Relaxed point defects in CoNi3Si4 (P21/m)

Each is one defect in a periodic cell, named by the atoms that it adds and removes. Nearby atoms may have rearranged, and its site needn't be the most stable one. Unless it was free, the lattice is the bulk crystal's, which may come from another functional.

One interstitial He atom (Co12HeNi36Si48), relaxed in r2SCAN with the lattice free:
97
Lattice="5.0776 0 11.3095 15.2898 0 11.3084 5.0492 9.8677 22.6195" pbc="T T T"
Ni 2.594 0.916 6.769
Ni 5.131 0.817 7.394
Si 8.612 0.82 8.966
Co 5.058 2.472 9.568
Si 5.952 0.826 10.866
Si 11.062 0.824 10.872
Si 9.308 2.465 11.745
Si 4.208 2.471 11.758
Ni 7.662 0.828 12.376
Ni 12.773 0.818 12.389
Co 5.103 4.124 13.046
Co 10.213 0.835 13.053
Co 15.318 0.832 13.061
Si 6.648 2.476 13.638
Si 11.765 2.466 13.644
Si 8.557 0.843 14.541
Si 8.538 4.106 14.529
Si 13.664 0.823 14.563
Ni 10.14 2.478 15.222
Ni 5.033 5.745 15.222
Ni 7.598 2.495 15.863
Ni 12.684 2.475 15.865
Si 11.081 0.821 16.512
Si 16.185 0.937 16.452
Si 5.987 4.116 16.529
Si 11.093 4.107 16.528
Si 9.269 2.477 17.409
Si 14.337 2.476 17.41
Ni 12.741 0.832 18.055
Ni 7.652 4.098 18.062
Ni 12.758 4.125 18.061
Ni 15.304 0.848 18.702
Ni 10.205 4.118 18.711
Ni 5.102 7.406 18.704
Si 11.787 2.475 19.373
Si 16.891 2.48 19.398
Si 6.681 5.748 19.374
Si 18.812 0.833 20.297
Si 8.585 4.114 20.289
Si 13.691 4.109 20.288
Co 15.233 2.462 20.877
Co 10.127 5.761 20.878
Ni 12.678 2.462 21.542
Ni 7.572 5.761 21.542
Ni 17.788 2.469 21.557
Ni 12.682 5.754 21.557
Si 11.028 4.115 22.173
Si 16.134 4.108 22.173
Si 9.28 5.758 23.055
Si 14.392 5.752 23.066
Ni 12.738 4.11 23.681
Ni 17.845 4.113 23.681
Ni 7.633 7.395 23.686
Ni 12.744 7.405 23.699
Co 15.286 4.099 24.355
Co 10.184 7.388 24.363
Si 16.831 5.747 24.947
Si 6.615 9.045 24.939
Si 11.736 5.757 24.954
Si 18.721 4.117 25.838
Si 8.528 7.38 25.851
Si 13.636 7.4 25.873
Ni 20.301 2.528 26.505
Ni 15.195 5.695 26.505
Ni 10.105 9.045 26.533
Ni 7.594 9.045 27.083
Ni 12.656 5.748 27.175
Ni 17.782 5.728 27.172
Ni 12.642 9.045 27.174
Si 16.156 7.286 27.762
Si 11.052 7.402 27.822
Si 14.309 5.747 28.72
Si 19.453 5.746 28.717
Si 9.167 9.045 28.734
Si 14.271 9.045 28.725
Ni 17.855 7.307 29.388
Ni 12.713 7.391 29.365
Ni 20.389 4.105 30.02
Ni 15.275 7.375 30.012
Si 16.863 5.743 30.708
Si 11.762 9.045 30.683
Si 16.931 9.045 30.8
Si 13.661 7.404 31.586
Si 18.783 7.39 31.607
Co 20.319 5.751 32.186
Co 10.109 9.045 32.192
Co 15.211 9.045 32.197
Ni 12.654 9.045 32.854
Ni 17.776 9.045 32.9
Si 16.111 7.399 33.492
Si 21.214 7.397 33.485
Si 14.362 9.045 34.384
Si 19.487 9.045 34.393
Co 20.367 7.391 35.681
Si 16.799 9.045 36.265
Ni 20.302 9.045 37.852
He 21.587 9.045 40.099

One interstitial Cl atom (ClCo12Ni36Si48), relaxed in r2SCAN with the lattice free:
97
Lattice="5.107 0 11.3514 15.3579 0 11.3597 5.0885 9.9566 22.6986" pbc="T T T"
Ni 5.187 0.909 7.486
Si 8.602 0.835 9.042
Co 5.071 2.508 9.631
Si 11.081 0.836 10.966
Si 5.978 0.874 10.952
Si 4.203 2.494 11.818
Si 9.328 2.482 11.823
Ni 7.689 0.852 12.423
Ni 12.81 0.822 12.456
Co 10.247 0.847 13.122
Co 15.364 0.872 13.127
Co 5.122 4.129 13.117
Si 6.678 2.496 13.709
Si 11.804 2.479 13.713
Si 8.577 0.868 14.578
Si 13.687 0.854 14.62
Si 8.562 4.122 14.616
Ni 10.172 2.49 15.296
Ni 5.056 5.747 15.265
Ni 7.607 2.483 15.936
Ni 12.733 2.492 15.94
Si 11.168 0.845 16.585
Si 16.244 0.844 16.599
Si 6.042 4.131 16.581
Si 11.119 4.131 16.595
Si 9.28 2.491 17.477
Si 14.406 2.484 17.481
Ni 17.907 0.886 18.149
Ni 7.69 4.137 18.148
Ni 12.781 4.089 18.145
Ni 12.816 0.839 18.152
Ni 15.319 0.838 18.786
Ni 10.194 4.137 18.782
Ni 5.164 7.466 18.841
Si 6.708 5.806 19.447
Si 11.854 2.481 19.493
Si 16.979 2.495 19.497
Si 11.802 5.432 19.666
Si 18.912 0.863 20.411
Si 8.583 4.141 20.39
Si 13.786 4.112 20.407
Co 15.304 2.467 20.986
Co 10.13 5.788 21.008
Ni 7.599 5.804 21.648
Ni 12.729 2.502 21.66
Ni 17.855 2.474 21.665
Ni 12.748 5.783 21.702
Si 11.062 4.14 22.313
Si 16.211 4.101 22.307
Si 9.312 5.797 23.191
Si 14.473 5.783 23.215
Ni 17.921 4.124 23.778
Ni 12.791 4.154 23.803
Ni 7.649 7.466 23.785
Ni 12.797 7.466 23.793
Co 15.345 4.104 24.474
Co 10.223 7.466 24.459
Si 16.894 5.764 25.032
Si 6.643 9.168 25.024
Si 11.775 5.812 25.056
Si 18.809 4.107 25.933
Si 8.518 7.466 25.88
Si 13.701 7.466 25.976
Ni 15.249 5.74 26.608
Ni 10.163 9.185 26.617
Ni 20.405 2.486 26.652
Ni 17.79 5.668 27.216
Ni 7.539 9.264 27.208
Ni 12.724 5.805 27.287
Ni 12.724 9.127 27.287
Si 16.284 7.466 27.642
Si 11.184 7.466 27.914
Ni 8.961 7.466 28.018
Si 14.395 5.8 28.814
Si 14.395 9.132 28.814
Si 19.53 5.528 28.859
Si 9.279 9.404 28.851
Ni 12.798 7.466 29.498
Ni 15.245 7.466 30.114
Cl 17.445 7.466 30.102
Ni 20.526 4.066 30.193
Si 11.815 9.126 30.798
Si 16.909 9.5 31.018
Si 13.702 7.466 31.757
Si 19.136 7.466 32.112
Co 20.438 5.713 32.342
Co 10.187 9.219 32.334
Co 15.237 9.144 32.359
Ni 12.706 9.128 32.999
Ni 17.855 9.149 33.053
Si 16.17 7.466 33.625
Si 21.319 7.466 33.618
Si 14.419 9.135 34.542
Si 19.58 9.149 34.567
Co 20.468 7.466 35.83
Si 16.882 9.121 36.408
Ni 20.356 9.192 37.96

One interstitial C atom (CCo12Ni36Si48), relaxed in r2SCAN with the lattice free:
97
Lattice="5.1179 0.0001 11.2713 15.3975 0 11.2764 5.096 9.8487 22.54" pbc="T T T"
Ni 5.172 0.801 7.362
Si 8.675 0.819 8.933
Co 5.085 2.446 9.483
Si 11.119 0.821 10.811
Si 6.037 0.857 10.785
Si 4.185 2.476 11.616
Si 9.43 2.498 11.724
Ni 12.834 0.842 12.312
Ni 7.767 0.912 12.305
Co 10.3 0.796 12.997
Co 5.142 3.979 12.993
Si 11.793 2.493 13.557
Si 6.766 2.485 13.652
Si 8.662 0.869 14.511
Si 13.689 0.872 14.505
Si 8.617 4.124 14.493
Ni 10.22 2.494 15.162
Ni 5.08 5.707 15.159
Ni 7.655 2.475 15.828
Ni 12.773 2.481 15.828
Si 11.179 0.825 16.442
Si 16.326 0.808 16.462
Si 6.033 4.089 16.465
Si 11.172 4.112 16.467
Si 9.328 2.461 17.358
Si 14.454 2.455 17.356
Ni 12.847 0.813 17.985
Ni 17.999 0.811 17.976
Ni 7.715 4.1 17.98
Ni 12.855 4.101 17.983
Ni 15.42 0.808 18.632
Ni 10.288 4.102 18.634
Ni 5.15 7.4 18.631
Si 11.888 2.458 19.29
Si 17.011 2.454 19.28
Si 6.748 5.744 19.288
Si 18.921 0.811 20.185
Si 8.653 4.099 20.182
Si 13.793 4.102 20.185
Co 15.355 2.463 20.788
Co 10.215 5.739 20.785
Ni 17.89 2.462 21.435
Ni 12.75 5.739 21.433
Ni 12.8 2.478 21.463
Ni 7.66 5.724 21.461
Si 11.12 4.079 22.06
Si 16.26 4.122 22.062
Si 14.443 5.726 22.889
Si 9.408 5.704 22.993
Ni 12.834 4.088 23.585
Ni 17.974 4.113 23.587
Ni 7.745 7.289 23.574
Ni 12.812 7.359 23.58
Co 20.524 0.989 24.287
Co 15.4 4.222 24.267
Co 10.278 7.405 24.266
Si 11.771 5.708 24.826
Si 7.04 9.025 24.831
Si 17.024 5.716 24.926
Si 18.875 4.077 25.767
Si 8.64 7.332 25.78
Si 13.667 7.33 25.774
Ni 10.205 9.025 26.422
Ni 20.467 2.45 26.455
Ni 15.327 5.752 26.453
Ni 12.751 5.721 27.097
Ni 17.913 5.726 27.102
Ni 7.65 9.025 27.053
Ni 12.756 9.025 27.065
Si 11.157 7.377 27.711
Si 16.304 7.394 27.731
Si 14.432 5.747 28.625
Si 19.586 5.741 28.632
Si 9.314 9.025 28.591
Si 14.425 9.025 28.609
Ni 17.977 7.39 29.244
Ni 12.826 7.388 29.254
Ni 20.546 4.1 29.908
Ni 15.399 7.393 29.901
Si 16.989 5.747 30.548
Si 11.859 9.025 30.583
Si 16.993 9.025 30.559
Si 13.771 7.382 31.473
Si 18.899 7.39 31.454
Co 20.461 5.755 32.028
Co 10.195 9.025 32.112
Co 15.32 9.025 32.054
Ni 17.874 9.025 32.72
Ni 12.751 9.025 32.757
Si 21.412 7.344 33.331
Si 16.215 7.38 33.351
Si 14.472 9.025 34.235
Si 19.542 9.025 34.235
Co 20.502 7.213 35.556
C 20.653 9.025 35.806
Si 16.972 9.025 36.123
Ni 20.445 9.025 37.697

One interstitial B atom (BCo12Ni36Si48), relaxed in r2SCAN with the lattice free:
97
Lattice="5.0939 0 11.2631 15.329 0 11.2666 5.0703 9.8676 22.5245" pbc="T T T"
Ni 5.14 0.791 7.382
Si 8.629 0.824 8.902
Co 5.069 2.494 9.501
Si 5.964 0.82 10.779
Si 11.112 0.818 10.809
Si 9.338 2.444 11.67
Si 4.221 2.487 11.668
Ni 7.681 0.839 12.322
Ni 12.794 0.864 12.324
Co 10.246 0.858 13.005
Co 15.366 0.897 13.022
Co 5.128 4.073 13.003
Si 6.701 2.465 13.631
Si 11.818 2.466 13.633
Si 8.577 0.818 14.493
Si 13.695 0.84 14.516
Si 8.577 4.091 14.514
Ni 5.053 5.749 15.141
Ni 10.166 2.457 15.176
Ni 7.61 2.453 15.824
Ni 12.727 2.478 15.826
Si 11.132 0.811 16.444
Si 16.241 0.815 16.444
Si 6.015 4.12 16.442
Si 11.124 4.116 16.442
Si 9.281 2.453 17.357
Si 14.399 2.478 17.359
Ni 12.791 0.818 17.976
Ni 17.913 0.818 17.982
Ni 7.673 4.113 17.974
Ni 12.795 4.113 17.98
Ni 15.356 0.814 18.617
Ni 10.239 4.117 18.615
Ni 5.139 7.399 18.594
Si 11.822 2.466 19.276
Si 16.94 2.465 19.277
Si 6.703 5.763 19.301
Si 18.862 0.809 20.221
Si 8.605 4.107 20.163
Si 13.744 4.122 20.219
Co 15.28 2.437 20.766
Co 10.171 5.737 20.782
Co 5.007 8.908 20.826
Ni 12.714 2.449 21.44
Ni 17.831 2.482 21.441
Ni 7.618 5.707 21.466
Ni 12.74 5.833 21.456
Si 16.176 4.11 22.044
Si 11.088 4.113 22.07
Si 6.182 7.399 22.052
Si 9.331 5.722 22.987
Si 14.404 5.586 23.06
Ni 12.788 7.399 23.541
Ni 12.771 4.067 23.585
Ni 17.892 4.092 23.586
Ni 7.702 7.399 23.617
Co 15.342 4.034 24.283
Co 10.231 7.399 24.259
Si 11.768 5.736 24.83
Si 16.874 5.749 24.831
Si 6.639 9.05 24.827
Si 13.673 7.399 25.742
Si 18.788 4.113 25.758
Si 8.567 7.399 25.767
Ni 20.377 2.474 26.441
Ni 15.252 5.748 26.393
Ni 10.147 9.049 26.404
Ni 12.705 5.761 27.048
Ni 12.705 9.038 27.048
Ni 17.81 5.756 27.054
Ni 7.575 9.043 27.05
Si 11.108 7.399 27.685
Si 16.189 7.399 27.672
Si 19.488 5.75 28.576
Si 14.361 5.757 28.59
Si 9.253 9.049 28.572
Si 14.361 9.042 28.59
Ni 12.767 7.399 29.243
Ni 17.865 7.399 29.17
Ni 20.445 4.14 29.91
Ni 15.315 7.399 29.876
Si 16.902 5.75 30.526
Si 16.902 9.049 30.526
Si 11.797 9.036 30.564
Si 18.736 7.399 31.252
Si 13.714 7.399 31.471
Co 15.265 9.062 32.045
Co 20.336 5.89 32.092
Ni 17.834 8.966 32.719
Ni 12.712 9.091 32.729
Si 16.09 7.399 33.341
B 19.405 7.399 33.332
Si 14.425 9.077 34.25
Si 19.498 9.212 34.323
Co 20.381 7.399 35.438
Si 16.862 9.063 36.093
Ni 20.346 9.05 37.656

One interstitial O atom (Co12Ni36OSi48), relaxed in r2SCAN with the lattice free:
97
Lattice="5.1751 0 11.449 15.5525 0 11.462 5.1615 9.6051 22.8916" pbc="T T T"
Ni 5.204 0.766 7.468
Si 8.802 0.81 9.09
Co 5.14 2.292 9.652
Si 11.212 0.815 10.982
Si 6.116 0.845 11.081
Si 4.261 2.388 11.834
Si 9.45 2.412 11.84
Ni 7.814 0.829 12.536
Ni 12.958 0.852 12.559
Co 10.378 0.855 13.198
Co 15.573 0.869 13.246
Co 5.19 3.945 13.191
Si 6.783 2.395 13.888
Si 11.971 2.405 13.895
Si 8.719 0.814 14.702
Si 13.877 0.828 14.719
Si 8.688 3.972 14.712
Ni 10.313 2.402 15.437
Ni 5.139 5.584 15.383
Ni 7.725 2.377 16.092
Ni 12.913 2.423 16.099
Si 11.297 0.801 16.748
Si 6.108 3.999 16.741
Si 16.468 0.79 16.762
Si 11.28 4.009 16.756
Si 9.39 2.38 17.631
Si 14.579 2.42 17.638
Ni 18.143 0.696 18.297
Ni 12.974 0.789 18.275
Ni 7.786 4.01 18.268
Ni 12.954 4.104 18.29
Ni 15.556 0.79 18.94
Ni 10.367 4.009 18.934
Ni 5.293 7.202 18.931
Si 11.986 2.398 19.601
Si 17.175 2.402 19.607
Si 6.825 5.576 19.64
Si 13.871 4.044 20.444
Si 19.06 0.756 20.451
Si 8.788 3.989 20.532
Co 15.504 2.508 21.107
Co 10.302 5.71 21.145
Ni 12.91 2.443 21.787
Ni 18.098 2.357 21.794
Ni 7.73 5.593 21.819
Ni 12.924 5.483 21.938
Si 11.199 3.985 22.425
Si 16.48 3.954 22.536
Si 9.452 5.596 23.348
Si 14.659 5.552 23.385
Ni 12.945 3.948 24.002
Ni 18.178 3.971 23.991
Ni 7.772 7.202 23.976
Ni 12.996 7.202 23.987
Co 15.559 3.931 24.689
Co 10.375 7.202 24.676
Si 11.939 5.582 25.26
Si 17.126 5.58 25.274
Si 6.748 8.825 25.261
Si 8.692 7.202 26.147
Si 19.083 3.986 26.158
Si 13.892 7.202 26.15
Ni 15.474 5.557 26.826
Ni 10.314 8.821 26.832
Ni 20.676 2.398 26.893
Ni 7.709 8.835 27.443
Ni 12.894 5.6 27.487
Ni 18.087 5.57 27.456
Ni 12.894 8.804 27.487
Si 16.393 7.202 28.105
Si 11.296 7.202 28.162
Si 14.562 5.588 29.013
Si 19.793 5.632 29.005
Si 9.415 8.773 28.992
Si 14.562 8.816 29.013
Ni 18.167 7.202 29.358
Ni 12.959 7.202 29.727
Ni 15.456 7.202 30.325
Ni 20.743 4.034 30.373
Si 17.127 5.665 31.127
Si 17.127 8.74 31.127
Si 12 8.829 31.089
O 18.093 7.202 31.302
Si 13.861 7.202 31.932
Si 19.449 7.202 32.377
Co 20.717 5.448 32.61
Co 15.477 8.695 32.594
Co 10.34 8.956 32.597
Ni 12.905 8.811 33.268
Ni 18.1 8.921 33.387
Si 21.618 7.202 33.905
Si 16.457 7.202 33.982
Si 14.627 8.808 34.797
Si 19.834 8.852 34.834
Co 20.737 7.202 36.101
Si 17.114 8.823 36.709
Ni 20.65 8.847 38.275
